Relaxed surfaces of Ta7Cu3O19 (P-1)

Miller indices refer to the conventional cell with roughly a = 6.3 Å, b = 6.2 Å, c = 10.3 Å, alpha = 95.8°, beta = 95.8°, gamma = 120.2°. A slab's termination, or an adsorbate's site, needn't be the most stable one. Unless it was free, the lattice is the bulk crystal's, which may come from another functional.

A (01-1) slab (9 Cu, 57 O and 21 Ta atoms), relaxed in r2SCAN+U with the first 39 atoms held:
87
Lattice="6.4588 0 0 2.2863 10.7006 0 0 0 29.8176" pbc="T T F"
O 4.488 6.042 11.881
O 2.382 3.923 11.963
O 6.431 3.905 12.164
Cu 1.634 0.86 12.423
Cu 4.863 0.86 12.423
Ta 4.407 4.191 12.352
Ta 7.605 8.229 12.493
O 5.582 8.516 12.681
O 3.172 8.498 12.882
O 7.524 6.378 12.964
O 4.21 2.394 13.293
Ta 1.202 4.616 13.682
O 2.587 0.156 13.885
O 3.201 4.873 13.935
O 5.681 4.614 14.253
Ta 4.465 8.875 14.317
O 7.517 8.896 14.265
O 1.581 2.715 14.396
Ta 3.267 1.72 14.909
Cu 6.497 1.72 14.909
O 4.411 7.07 14.909
O 4.954 0.725 15.422
Ta 4.356 5.264 15.5
O 1.305 5.244 15.553
O 3.14 9.526 15.564
O 3.948 3.283 15.933
O 5.62 9.267 15.883
Ta 7.62 9.524 16.135
O 2.325 1.046 16.525
O 5.65 5.642 16.936
O 7.756 7.762 16.854
O 3.239 5.624 17.136
Ta 7.675 5.911 17.325
Cu 1.672 2.579 17.395
Cu 4.901 2.579 17.395
Ta 4.414 9.949 17.466
O 2.39 10.235 17.654
O 4.333 8.098 17.936
O 6.439 10.217 17.854
O 3.836 7.406 6.569
Cu 3.58 9.181 7.187
O 4.274 4.394 7.623
Ta 4.639 6.297 7.743
O 6.46 6.741 7.851
O 0.953 0.127 8.074
Ta 4.499 2.92 8.894
O 8.138 8.881 8.921
O 6.373 3.16 8.951
O 4.814 0.973 9.18
O 2.593 2.719 9.322
O 4.014 6.915 9.342
Ta 7.58 7.128 9.419
Ta 2.368 10.618 9.637
O 1.38 5.243 9.744
Cu 5.586 10.69 9.968
Ta 1.21 3.419 10.398
O 4.032 9.61 10.406
O 4.511 3.727 10.531
O 6.236 7.625 10.553
O 0.737 1.45 10.837
O 2.311 7.474 10.989
Ta 4.26 7.818 11.233
O 7.725 9.972 11.477
O 1.161 4.09 18.357
Ta 4.562 6.351 18.601
O 5.789 1.907 19.002
O 6.538 6.557 18.964
Cu 3.027 3.87 19.085
O 1.994 0.028 19.162
O 2.61 6.356 19.34
O 4.852 4.556 19.448
Ta 7.655 10.547 19.442
O 7.656 8.716 20.064
Ta 6.344 3.445 20.235
O 4.63 7.631 20.201
O 3.97 0.434 20.555
Ta 7.769 6.859 20.704
O 0.179 0.141 20.903
Ta 2.02 0.474 20.946
O 7.258 4.998 20.919
O 1.669 2.378 20.996
Cu 3.466 2.859 21.36
O 5.287 3.057 21.635
Ta 4.56 7.846 21.94
O 2.792 7.045 22.015
O 6.283 7.179 22.182
O 4.547 9.711 22.24

A (100) slab (12 Cu, 76 O and 28 Ta atoms), relaxed in r2SCAN+U with the first 40 atoms held:
116
Lattice="6.1537 0 0 1.999 20.5278 0 0 0 25.7823" pbc="T T F"
O 1.893 1.839 11.367
O 2.892 12.103 11.367
Ta 4.693 7.795 11.578
O 2.498 7.895 11.611
O 4.541 9.855 11.578
Ta 5.693 18.059 11.578
O 3.498 18.159 11.611
O 5.541 20.119 11.578
O 4.676 5.893 11.736
O 5.675 16.157 11.736
Ta 4.771 4.044 12.211
Ta 5.77 14.308 12.211
O 2.675 4.193 12.327
O 3.675 14.457 12.327
O 4.411 2.07 12.566
O 5.41 12.334 12.566
O 6.327 8.003 12.67
O 7.326 18.267 12.67
Ta 2.804 0.944 12.891
Cu 5.881 0.944 12.891
Ta 3.804 11.208 12.891
Cu 6.88 11.208 12.891
O 6.435 4.149 13.112
O 7.434 14.413 13.112
O 2.197 10.082 13.217
O 3.197 20.345 13.217
O 3.932 7.958 13.455
O 4.932 18.222 13.455
Ta 1.837 8.107 13.571
Ta 2.837 18.371 13.571
O 1.932 6.258 14.046
O 2.931 16.522 14.046
O 2.066 2.296 14.204
O 4.11 4.256 14.171
Ta 1.914 4.356 14.204
O 3.066 12.56 14.204
O 5.109 14.52 14.171
Ta 2.914 14.62 14.204
O 3.715 0.048 14.416
O 4.715 10.312 14.416
O 4.594 3.313 7.115
O 6.226 12.474 7.11
O 5.865 18.427 7.178
O 5.372 9.12 7.378
Ta 6.342 10.715 7.834
O 1.343 7.378 8.03
O 2.214 17.335 8.038
O 6.177 15.371 8.067
Cu 4.91 19.846 8.069
O 5.311 5.625 8.328
O 1.88 10.231 8.297
Ta 5.622 7.384 8.352
Ta 6.503 17.274 8.372
O 1.208 3.276 8.686
Ta 5.308 3.307 8.686
Ta 6.318 13.617 8.743
O 2.049 13.437 8.751
O 5.306 1.432 8.998
O 3.363 19.678 9.189
O 5.76 11.526 9.38
O 3.968 7.754 9.542
O 4.938 17.49 9.657
Ta 3.008 17.935 9.717
Ta 2.096 7.299 9.816
O 4.622 13.899 9.84
Cu 2.468 11.034 9.888
Cu 0.749 0.803 10.036
Cu 4.331 0.408 10.109
O 3.799 3.572 10.072
O 1.982 5.564 10.097
O 6.307 7.864 10.141
O 7.173 18.161 10.105
O 2.648 15.891 10.218
Ta 1.889 3.561 10.41
Ta 2.855 14.109 10.499
O 6.93 13.838 10.683
O 6.118 3.8 10.785
Cu 6.324 10.256 10.781
Cu 0.283 1.895 15.001
O 6.643 8.352 14.997
O 7.83 18.841 15.099
Ta 5.751 18.57 15.283
Ta 4.718 8.59 15.372
O 6.455 4.287 15.641
O 5.959 16.788 15.564
O 4.626 6.587 15.685
O 2.809 8.579 15.711
Cu 5.858 11.348 15.746
Cu 2.276 11.743 15.673
O 1.434 14.518 15.677
Cu 4.139 1.117 15.894
O 3.985 18.78 15.942
Ta 4.512 4.852 15.966
Ta 5.599 14.744 16.066
O 3.669 15.189 16.125
O 2.639 4.397 16.241
O 0.847 0.625 16.402
O 5.244 13.001 16.594
O 1.302 10.72 16.784
Ta 2.288 19.062 17.039
O 6.557 19.242 17.031
Ta 1.299 8.844 17.097
O 5.4 8.875 17.096
Ta 0.986 4.767 17.431
Ta 2.104 15.405 17.41
O 4.727 1.92 17.486
O 1.296 6.526 17.454
Cu 3.696 12.833 17.714
O 6.393 15.344 17.745
O 2.43 17.308 17.715
O 5.265 4.773 17.753
Ta 0.265 1.436 17.948
O 1.236 3.031 18.404
O 2.742 14.252 18.604
O 2.014 8.838 18.668
O 2.38 20.205 18.673

A (01-1) slab (9 Cu, 57 O and 21 Ta atoms), relaxed in r2SCAN+U with the first 43 atoms held:
87
Lattice="6.4588 0 0 2.2863 10.7006 0 0 0 30.6173" pbc="T T F"
O 0.681 1.563 11.831
O 2.353 7.547 11.78
Ta 4.352 7.804 12.033
O 7.802 10.027 12.423
O 2.382 3.923 12.833
O 4.488 6.042 12.751
O 6.431 3.905 13.034
Ta 4.407 4.191 13.222
Cu 1.634 0.86 13.293
Cu 4.863 0.86 13.293
Ta 7.605 8.229 13.363
O 5.582 8.516 13.552
O 7.524 6.378 13.834
O 3.172 8.498 13.752
O 4.21 2.394 14.163
Ta 1.202 4.616 14.553
O 2.587 0.156 14.755
O 3.201 4.873 14.805
O 5.681 4.614 15.123
O 7.517 8.896 15.135
Ta 4.465 8.875 15.188
O 1.581 2.715 15.266
Ta 3.267 1.72 15.779
Cu 6.497 1.72 15.779
O 4.411 7.07 15.779
O 4.954 0.725 16.292
O 1.305 5.244 16.423
Ta 4.356 5.264 16.371
O 3.14 9.526 16.435
O 3.948 3.283 16.803
O 5.62 9.267 16.753
Ta 7.62 9.524 17.005
O 2.325 1.046 17.395
O 7.756 7.762 17.724
O 5.65 5.642 17.806
O 3.239 5.624 18.006
Ta 7.675 5.911 18.195
Cu 1.672 2.579 18.265
Cu 4.901 2.579 18.265
Ta 4.414 9.949 18.336
O 2.39 10.235 18.524
O 6.439 10.217 18.725
O 4.333 8.098 18.807
O 4.687 8.087 7.545
Cu 3.973 9.648 8.22
O 4.295 4.502 8.462
Ta 4.322 6.49 8.584
O 2.446 6.79 8.628
Cu 6.255 8.852 8.551
O 6.295 6.587 8.92
O 0.939 0.371 9.101
Ta 4.512 3.052 9.718
O 7.805 9.117 9.721
O 6.385 3.177 9.798
O 4.75 1.072 10.04
Ta 7.673 6.992 10.149
O 2.604 2.76 10.164
O 4.267 6.9 10.348
Cu 5.438 10.67 10.461
Ta 8.677 10.63 10.56
O 1.304 5.241 10.79
O 3.96 9.641 11.243
Ta 1.212 3.376 11.253
O 4.513 3.77 11.405
O 6.364 7.703 11.527
O 1.066 4.084 19.155
Ta 4.493 6.358 19.438
O 5.778 1.921 19.91
O 6.483 6.466 19.899
O 4.27 10.449 20.147
O 2.543 6.303 20.208
Ta 7.652 10.56 20.3
O 4.807 4.454 20.496
Ta 6.574 3.601 20.673
Cu 3.26 3.426 20.921
O 7.638 8.716 20.972
O 4.554 7.602 21.064
O 3.962 0.552 21.391
O 1.688 2.431 21.49
Ta 7.714 6.861 21.574
O 0.152 0.243 21.794
Ta 2.022 0.511 21.781
O 7.234 4.916 21.87
Ta 4.502 7.864 22.79
O 2.736 7.064 22.895
O 6.218 7.155 23.027
O 4.539 9.737 23.082

A (-111) slab (9 Cu, 57 O and 21 Ta atoms), relaxed in r2SCAN+U with the first 34 atoms held:
87
Lattice="6.1935 0 0 1.3911 11.5522 0 0 0 29.1634" pbc="T T F"
O 3.612 8.724 11.952
O 3.867 4.129 12.107
O 1.978 6.239 12.253
O 5.581 1.74 12.388
O 5.969 10.649 12.4
O 1.55 3.49 12.911
Ta 0 0 13.129
Cu 3.097 0 13.129
Ta 5.428 3.655 13.072
Ta 2.156 7.898 13.187
O 6.034 8.062 13.347
O 1.615 0.903 13.858
O 2.004 9.812 13.871
O 5.607 5.313 14.005
O 3.717 7.424 14.152
O 3.973 2.828 14.306
Ta 2.034 2.773 14.639
O 5.168 0.318 14.845
O 6.252 2.832 14.824
O 1.32 7.18 14.918
Ta 5.448 6.947 14.977
O 2.089 4.45 15.531
Cu 2.784 10.226 15.531
Cu 5.881 10.226 15.531
O 2.858 1.72 16.144
Ta 4.923 1.953 16.084
O 4.119 6.068 16.238
O 5.202 8.582 16.217
Ta 2.144 6.127 16.423
O 6.398 6.072 16.755
O 0.46 1.476 16.91
O 4.764 3.587 17.057
O 2.562 7.997 17.204
O 3.564 10.64 17.191
O 5.4 10.448 7.052
O 2.196 2.218 7.253
O 2.888 4.835 7.51
Cu 0.522 2.862 7.887
O 4.931 6.574 8.289
Ta 3.321 3.071 8.359
O 5.253 3.843 8.594
Ta 3.085 6.384 8.587
Ta 5.445 10.936 8.696
O 4.357 1.38 8.827
O 2.576 8.179 8.882
O 3.495 11.254 9.145
O 7.22 10.399 9.334
O 1.386 5.671 9.542
Ta 5.711 5.498 9.73
O 4.802 9.42 9.906
O 2.341 3.077 10.003
O 3.662 5.433 10.131
Ta 2.653 9.743 10.105
Cu 1.598 1.273 10.348
Cu 5.155 1.622 10.538
O 5.58 6.972 10.896
O 6.264 4.32 11.267
Ta 2.161 4.596 11.377
O 1.327 8.739 11.382
O 2.426 11.209 11.523
Ta 5.556 8.754 11.601
O 4.298 0.944 17.799
Ta 2.048 1.109 17.909
Ta 4.255 8.945 17.901
Ta 4.829 5.242 17.991
Cu 1.108 8.886 17.98
O 2.69 5.378 18.098
O 5.825 9.884 18.571
O 2.217 2.771 18.696
O 4.836 7.145 18.677
O 6.344 4.566 19.106
O 0.51 0.506 19.183
Ta 4.787 0.181 19.577
O 2.818 0.214 19.677
Ta 2.049 4.408 19.834
O 4.045 4.492 19.826
Cu 6.416 7.124 19.79
O 3.417 9.197 19.757
Cu 2.569 7.658 20.288
O 1.68 6.12 20.606
O 4.797 1.759 20.671
Ta 2.731 10.792 20.652
O 7 10.554 20.845
Ta 5.459 3.514 20.903
O 1.207 3.385 21.157
O 3.31 11.015 22.255
O 4.925 4.118 22.414

A (1-10) slab (6 Cu, 38 O and 14 Ta atoms), relaxed in r2SCAN+U with the first 23 atoms held:
58
Lattice="6.1935 0 0 -2.0163 10.1134 0 0 0 24.8219" pbc="T T F"
O -0.991 9.018 10.219
O 3.973 3.048 11.271
O 4.119 6.816 11.431
O 2.562 8.973 11.365
Ta 0 0 11.578
Cu 3.097 0 11.578
Ta 2.034 3.157 11.589
O 2.089 5.057 11.578
Ta 2.144 6.957 11.566
O 0.058 3.297 11.724
O 1.615 1.141 11.79
O 0.204 7.065 11.885
O 5.168 1.095 12.937
O -1.404 8.934 13.057
Ta 4.923 3.122 13.251
O 4.764 5.022 13.33
O 2.858 2.945 13.414
Ta -1.251 6.925 13.364
O 2.627 7.146 13.427
O 0.46 3.095 14.204
Cu -0.623 10.087 14.321
Cu 2.473 10.087 14.321
O 0.31 6.966 14.438
O 2.127 5.1 7.244
O 2.164 1.457 7.397
O 2.444 8.605 7.354
O 0.08 3.191 7.933
Ta 2.02 3.201 7.904
Ta 1.988 6.94 7.928
O 0.038 7.14 7.928
Cu 2.933 9.991 8.576
Cu 1.64 0.102 8.673
O 3.823 3.288 8.693
O 3.767 6.81 8.852
Ta 5.417 3.211 9.655
Ta -0.782 6.969 9.688
O 1.565 3.001 9.779
O 1.435 7.104 9.794
O -0.53 5.092 9.896
O 5.547 1.128 10.041
Ta 1.991 3.147 15.281
O 4.364 3.142 15.284
Ta 1.988 6.981 15.307
O 2.209 1.123 15.446
O 2.218 5.068 15.473
O 4.106 7.037 15.464
O 1.959 9.025 15.803
O 0.56 3.096 16.69
Ta 3.302 0.475 16.936
Ta -1.003 6.679 17.031
O 0.857 6.904 16.966
Ta 4.939 3.092 17.051
O 3.035 2.511 17.234
O 5.055 1.126 17.611
O 4.801 4.918 17.662
Cu -1.846 9.813 17.962
O 0.192 9.931 18.146
O 4.488 7.834 18.163

A (010) slab (6 Cu, 38 O and 14 Ta atoms), relaxed in r2SCAN+U with the first 22 atoms held:
58
Lattice="6.4588 0 0 -0.9812 10.2657 0 0 0 24.9695" pbc="T T F"
O 1.605 8.49 11.013
O 2.382 2.45 11.156
O -0.028 2.337 11.323
O 4.21 0.468 11.579
Ta 4.407 2.497 11.627
O -0.127 6.512 11.838
O 2.353 6.131 11.991
O 4.488 4.344 12.111
Ta 4.352 6.234 12.336
O 3.972 8.243 12.633
O 1.581 0.215 12.699
Ta 2.286 9.362 12.666
Cu 5.516 9.362 12.666
Ta 1.202 2.224 12.996
O 1.066 4.114 13.221
O 3.201 2.326 13.342
O 5.681 1.946 13.495
Ta 1.147 5.961 13.706
O 1.343 7.989 13.754
O 5.582 6.12 14.009
O 3.172 6.007 14.176
O 2.967 10.233 14.319
O 0.795 0.294 6.433
Cu 2.583 0.801 6.766
O 4.348 1.444 7.114
Ta 6.057 0.571 7.738
O 4.435 5.212 7.691
O -0.233 2.676 8.036
Ta 4.327 3.314 8.039
O 2.484 2.921 8.314
O 4.368 9.063 8.336
Ta 4.333 6.919 8.686
O 2.451 7.036 8.837
O -0.218 7.196 9.099
O 0.726 0.835 9.253
Ta 1.108 2.865 9.747
O 4.526 3.205 9.813
O 0.975 4.709 9.884
Cu 3.699 9.747 10.019
Cu 0.484 9.757 10.248
O 4.279 6.33 10.372
Ta 1.144 6.654 10.357
O 1.297 1.752 14.788
Ta 4.415 2.042 15.104
Cu 4.004 9.037 15.27
O 4.592 3.905 15.421
O 1.078 5.029 15.401
Cu 0.202 8.595 15.381
Ta 4.394 5.846 15.85
O 4.885 7.634 16.018
O 5.754 1.446 16.272
O 3.135 1.762 16.466
Ta 1.238 1.369 16.595
O 0.374 9.866 16.88
O 2.894 5.729 17.107
Ta 1.131 4.892 17.182
O 5.869 5.57 17.325
O 1.111 3.114 17.687

A (1-11) slab (9 Cu, 57 O and 21 Ta atoms), relaxed in r2SCAN+U with the first 36 atoms held:
87
Lattice="6.1935 0 0 0.7698 11.4595 0 0 0 29.4684" pbc="T T F"
Ta 4.82 5.358 11.656
O 2.845 5.545 11.708
O 1.356 7.829 12.292
O 3.096 10.066 12.334
O 3.811 0.969 12.489
O 4.402 3.684 12.798
O 6.892 10.576 12.956
Ta 1.516 6.123 13.132
Ta 2.786 2.581 13.158
Cu 5.883 2.581 13.158
Ta 4.826 10.498 13.184
O 5.644 6.045 13.36
O 1.171 1.477 13.518
O 1.761 4.192 13.827
O 3.246 6.555 13.982
O 4.985 8.792 14.024
O 3.497 11.075 14.608
Ta 1.522 11.263 14.659
O 5.006 0.052 14.887
Ta 4.807 7.105 14.905
O 3.399 2.253 15.021
O 0.929 6.881 14.955
Cu 1.082 3.871 15.579
Cu 4.179 3.871 15.579
O 1.467 9.601 15.579
O 4.959 5.488 16.137
O 1.236 0.861 16.203
Ta 3.551 0.636 16.253
O 3.352 7.69 16.271
Ta 1.412 7.938 16.499
O 5.631 8.126 16.55
O 4.143 10.409 17.134
O 5.112 1.187 17.176
O 0.404 3.549 17.331
O 0.994 6.265 17.64
O 2.715 1.697 17.798
O 5.004 3.644 6.948
O 1.248 0.468 7.312
O 1.572 9.254 7.576
Cu 3.708 11.215 7.837
O 4.128 7.748 8.257
O 5.223 10.199 8.419
Ta 0.864 11.023 8.353
Ta 4.86 3.167 8.593
Ta 2.287 7.877 8.639
O 2.893 3.101 8.799
O 5.166 1.209 8.877
O 1.889 6.061 8.91
O 0.452 3.645 9.292
O 0.716 8.467 9.813
Ta 4.978 8.634 9.796
Ta 2.025 4.377 9.961
O 4.346 4.615 9.96
O 1.605 11.059 10.103
O 3.013 8.85 10.164
Cu 1.637 1.283 10.488
Cu 4.39 0.962 10.641
O 4.899 7.141 10.923
O 2.174 2.9 11.349
O 5.444 9.876 11.28
O 0.553 5.103 11.428
Ta 1.507 9.513 11.494
Ta 0.64 1.497 18.049
Ta 5.575 5.121 17.955
Ta 4.23 8.688 17.953
Cu 2.49 5.19 18.15
O 2.181 8.64 18.134
O 3.998 4.053 18.465
O 4.568 6.817 18.632
O 1.665 11.298 18.797
O 5.899 9.249 19.205
O 5.412 1.89 19.497
Ta 3.427 2.345 19.652
O 1.501 2.632 19.74
O 3.577 9.615 19.695
O 6.213 4.991 19.914
Ta 1.531 9.587 19.883
Cu 3.307 6.909 20.082
Cu 0.925 6.464 20.519
O 3.363 0.716 20.622
Ta 6.077 3.297 20.839
O 1.866 7.972 20.848
Ta 4.94 10.455 20.858
O 4.12 3.405 21.051
O 6.864 10.597 21.208
O 4.357 9.766 22.316
O 0.537 3.181 22.427

A (10-1) slab (6 Cu, 38 O and 14 Ta atoms), relaxed in r2SCAN+U with the first 25 atoms held:
58
Lattice="6.1537 0 0 -1.8046 10.7923 0 0 0 26.7836" pbc="T T F"
O 1.872 4.857 11.347
O 5.416 0.506 11.665
O 3.631 2.656 11.656
O -0.306 6.649 12.248
Ta 1.889 6.579 12.17
Cu -0.403 9.828 12.437
Cu 2.674 9.828 12.437
O 1.305 2.215 12.625
Ta 5.264 2.285 12.703
O 3.523 6.208 13.217
O 1.737 8.358 13.209
O 5.281 4.007 13.526
O 1.128 5.773 13.872
O 3.777 1.615 13.962
Ta -0.967 5.843 14.048
O 0.088 10.406 14.159
O -0.101 1.451 14.438
Ta 1.9 1.666 14.419
O -0.607 7.727 14.737
O 1.902 3.468 15.024
Ta 0.999 8.864 15.024
Cu 4.076 8.864 15.024
O 2.606 10.001 15.31
Ta 1.903 5.27 15.629
O 3.905 5.484 15.61
O 5.304 4.533 6.926
O 5.509 0.512 8.594
Ta -0.662 4.576 8.624
O 1.119 3.968 8.914
Cu 3.748 0.847 8.993
O -0.847 6.429 9.136
O 3.81 3.837 9.303
O 2.107 1.39 9.664
Ta 0.334 0.744 10.079
Ta 2.337 3.321 10.326
Ta -0.826 7.602 10.604
O -0.848 9.605 10.582
O -0.041 2.575 10.712
O 1.133 7.601 10.676
O 3.547 7.404 11.158
Ta 4.633 1.188 15.816
O 1.884 7.278 15.927
O 2.707 1.13 16.27
O 0.121 5.207 16.293
O 4.701 2.908 16.592
O 0.371 9.467 16.781
O 5.94 0.507 17.092
Cu 3.313 7.536 17.162
Ta 4.727 4.75 17.398
O 2.632 4.52 17.579
Ta 1.44 0.079 17.834
O 4.549 6.439 18.216
O 1.93 1.705 18.779
O -0.25 4.056 18.75
Ta 1.592 3.56 18.921
Cu -1.191 8.1 18.855
O -0.768 9.832 19.253
O 2.208 4.072 20.439

A (101) slab (9 Cu, 57 O and 21 Ta atoms), relaxed in r2SCAN+U with the first 34 atoms held:
87
Lattice="6.1537 0 0 -2.3501 12.4585 0 0 0 28.4957" pbc="T T F"
O 3.905 7.839 11.933
O -0.872 5.285 12
O 3.631 2.98 12.08
Ta 1.903 7.735 12.121
O 0.027 8.143 12.334
O 1.606 0.871 12.497
O -1.612 10.669 12.691
O 1.305 3.539 12.986
Ta 5.264 3.643 12.972
Ta 0 0 13.281
Cu 3.077 0 13.281
O 1.902 6.229 13.281
Ta -1.46 8.815 13.591
O 2.498 8.92 13.576
O 5.416 1.79 13.872
O 2.197 11.588 14.066
O 3.777 4.316 14.229
Ta 1.9 4.724 14.442
O 0.173 9.479 14.482
O -0.101 4.62 14.63
O 4.676 7.174 14.563
O -1.439 12.319 15.044
O 3.932 9.781 15.208
Ta 1.837 9.966 15.247
Cu 1.402 1.613 15.523
Cu 4.479 1.613 15.523
Ta 4.771 5.718 15.798
O 2.675 5.903 15.837
O 1.893 3.365 16.001
O 0.556 11.064 16.415
O 1.932 8.51 16.482
O 0.281 6.205 16.563
Ta -1.446 10.96 16.604
O 2.831 11.368 16.816
O 2.399 0.458 7.218
O 0.935 4.695 7.258
O 3.616 5.034 7.638
Ta -0.762 4.378 7.931
O 2.207 9.718 7.942
O 1.538 7.177 8.098
O 5.329 2.607 8.428
Cu 3.884 9.129 8.564
Ta 2.108 5.509 8.795
Ta 2.702 0.062 8.861
O 2.316 12.325 8.919
Ta 1.103 8.812 9.047
O -0.03 10.63 9.246
O -0.816 8.187 9.331
O -0.359 5.286 9.426
O 1.081 0.934 9.767
Ta 5.363 1.344 9.906
O 3.516 6.253 9.944
O 1.939 3.967 9.993
O 3.353 1.608 10.072
O 1.09 6.83 10.534
O 1.98 9.205 10.701
Ta -0.985 6.756 10.77
Cu -0.921 10.603 10.922
Cu 2.52 10.943 10.955
Ta 1.994 2.542 11.274
O -0.134 2.689 11.254
O 5.211 0.216 11.587
O 4.368 4.131 16.953
O 3.468 1.437 17.163
O 4.071 6.836 17.419
Ta 1.958 6.889 17.442
O -1.393 9.528 17.747
Cu -0.299 3.379 17.757
Ta 2.829 3.349 17.886
Ta 1.391 12.104 17.949
O -0.705 12.201 18.206
O 2.039 5.083 18.417
O 1.105 2.533 18.624
O 0.467 7.582 18.655
O 5.013 0.451 19.144
Ta 4.652 7.816 19.092
O 2.719 8.005 19.136
O 1.331 10.74 19.252
Ta 0.662 0.865 19.432
Cu 0.361 5.323 19.42
O 3.658 2.894 19.456
Cu 4.297 4.513 20.03
Ta 1.159 9.019 20.048
O 4.885 6.233 20.107
O -0.757 9.022 20.351
O 1.221 0.763 21.056
O 1.809 8.881 21.634
